Relaxed surfaces of ScNi4Al3 (R-3m)

Miller indices refer to the conventional cell with roughly a = 4.2 Å, c = 20.7 Å. A slab's termination, or an adsorbate's site, needn't be the most stable one. Unless it was free, the lattice is the bulk crystal's, which may come from another functional.

A (01-18) slab (15 Al, 20 Ni and 5 Sc atoms), relaxed in r2SCAN:
40
Lattice="4.1367 0 0 0 11.7487 0 0 0 23.4211" pbc="T T F"
Sc 2.068 9.014 7.296
Al 2.068 0.225 7.527
Al 2.068 5.967 7.509
Al 2.068 3.037 7.576
Ni 0 4.449 7.648
Ni 0 1.603 7.746
Ni 0 7.394 7.657
Ni 0 10.677 7.757
Al 0 9.03 9.549
Ni 2.068 1.54 9.637
Al 0 3.051 9.624
Ni 2.068 4.489 9.578
Sc 0 6.039 9.618
Ni 2.068 7.656 9.624
Ni 2.068 10.458 9.63
Al 0 0.16 9.741
Al 2.068 0.103 11.719
Ni 0 1.577 11.669
Sc 2.068 3.106 11.711
Al 2.068 6.108 11.702
Ni 0 7.609 11.74
Al 2.068 8.98 11.711
Ni 0 10.351 11.681
Ni 0 4.635 11.752
Al 0 6.051 13.68
Sc 0 0.172 13.803
Ni 2.068 1.723 13.843
Al 0 3.161 13.797
Ni 2.068 4.671 13.784
Ni 2.068 7.502 13.791
Ni 2.068 10.304 13.797
Al 0 8.931 13.872
Ni 0 4.608 15.675
Ni 0 7.283 15.664
Ni 0 1.762 15.773
Al 2.068 3.174 15.845
Ni 0 10.566 15.764
Al 2.068 0.244 15.912
Al 2.068 5.986 15.894
Sc 2.068 8.946 16.125

A (11-20) slab (15 Al, 20 Ni and 5 Sc atoms), relaxed in r2SCAN:
40
Lattice="7.165 0 0 2.3883 6.8385 0 0 0 23.1734" pbc="T T F"
Sc 0 0 7.168
Al 2.399 1.776 7.434
Al 7.154 5.062 7.434
Ni 4.713 0.87 7.526
Al 4.777 3.419 7.49
Ni 4.84 5.969 7.526
Ni 7.2 2.634 7.64
Ni 2.354 4.204 7.64
Ni 1.14 0.904 9.44
Ni 8.413 5.935 9.44
Sc 3.583 0 9.522
Al 5.956 1.725 9.472
Al 3.598 5.114 9.472
Ni 3.566 2.618 9.591
Al 1.194 3.419 9.586
Ni 5.987 4.221 9.591
Sc 0 0 11.587
Ni 4.787 0.999 11.587
Al 2.359 1.727 11.587
Ni 7.148 2.616 11.587
Al 4.777 3.419 11.587
Ni 2.406 4.223 11.587
Al 7.195 5.111 11.587
Ni 4.767 5.84 11.587
Ni 3.566 2.618 13.583
Al 1.194 3.419 13.588
Ni 5.987 4.221 13.583
Sc 3.583 0 13.652
Ni 1.14 0.904 13.733
Al 5.956 1.725 13.701
Al 3.598 5.114 13.701
Ni 8.413 5.935 13.733
Ni 7.2 2.634 15.534
Ni 2.354 4.204 15.534
Ni 4.713 0.87 15.648
Ni 4.84 5.969 15.648
Al 2.399 1.776 15.739
Al 4.777 3.419 15.684
Al 7.154 5.062 15.739
Sc 0 0 16.005

A (0001) slab (6 Al, 8 Ni and 2 Sc atoms), relaxed in r2SCAN with the first 6 atoms held:
16
Lattice="4.1367 0 0 -2.0684 3.5825 0 0 0 27.6114" pbc="T T F"
Ni 0 2.388 11.672
Al 0 0 12.53
Ni 2.068 1.194 13.323
Sc 0 2.388 14.288
Ni 0 0 15.254
Al 2.068 1.194 16.047
Sc 0 0 7.398
Ni 2.068 1.194 8.509
Al 0 2.388 9.184
Ni 0 0 10.014
Al 2.068 1.194 10.911
Ni 0 2.388 16.9
Al 0 0 17.63
Ni 2.068 1.194 18.607
Al 0 2.388 19.41
Ni 0 0 19.872

A (01-15) slab (24 Al, 32 Ni and 8 Sc atoms), relaxed in r2SCAN:
64
Lattice="4.1367 0 0 0 18.1566 0 0 0 25.6945" pbc="T T F"
Al 0 7.79 7.829
Al 0 5.003 8.128
Ni 2.068 6.336 8.176
Al 2.068 14.054 8.153
Ni 0 15.295 8.172
Sc 2.068 11.131 8.384
Sc 0 2.096 8.536
Ni 0 12.818 8.627
Ni 2.068 3.761 8.663
Ni 0 9.807 9.16
Ni 2.068 0.619 9.251
Al 0 17.347 9.436
Al 2.068 8.316 9.477
Ni 2.068 15.914 9.763
Ni 0 6.651 9.98
Al 0 14.511 10.322
Al 2.068 5.381 10.37
Ni 0 3.951 10.527
Ni 2.068 13.066 10.484
Al 0 11.694 10.746
Al 2.068 2.566 10.777
Ni 2.068 10.347 11.033
Ni 0 1.229 11.093
Sc 0 8.772 11.457
Sc 2.068 17.847 11.485
Ni 2.068 7.253 11.843
Ni 0 16.369 11.841
Al 2.068 14.916 12.16
Al 0 5.788 12.273
Ni 0 13.437 12.507
Ni 2.068 4.317 12.576
Al 2.068 12.121 12.823
Al 0 2.986 12.871
Ni 0 10.79 13.118
Ni 2.068 1.67 13.187
Al 2.068 9.319 13.422
Al 0 0.191 13.535
Ni 0 7.854 13.851
Ni 2.068 16.895 13.854
Sc 2.068 6.335 14.237
Sc 0 15.416 14.209
Ni 2.068 13.878 14.601
Ni 0 4.76 14.661
Al 2.068 3.413 14.948
Al 0 12.541 14.918
Ni 0 2.041 15.211
Ni 2.068 11.156 15.168
Al 0 9.726 15.325
Al 2.068 0.596 15.372
Ni 2.068 8.456 15.714
Ni 0 17.35 15.932
Al 0 6.791 16.218
Al 2.068 15.917 16.258
Ni 0 14.488 16.443
Ni 2.068 5.3 16.534
Ni 0 11.346 17.032
Ni 2.068 2.29 17.067
Sc 2.068 13.011 17.159
Sc 0 3.976 17.31
Al 0 1.053 17.541
Ni 0 8.771 17.518
Ni 2.068 17.968 17.523
Al 2.068 10.104 17.566
Al 2.068 7.317 17.865
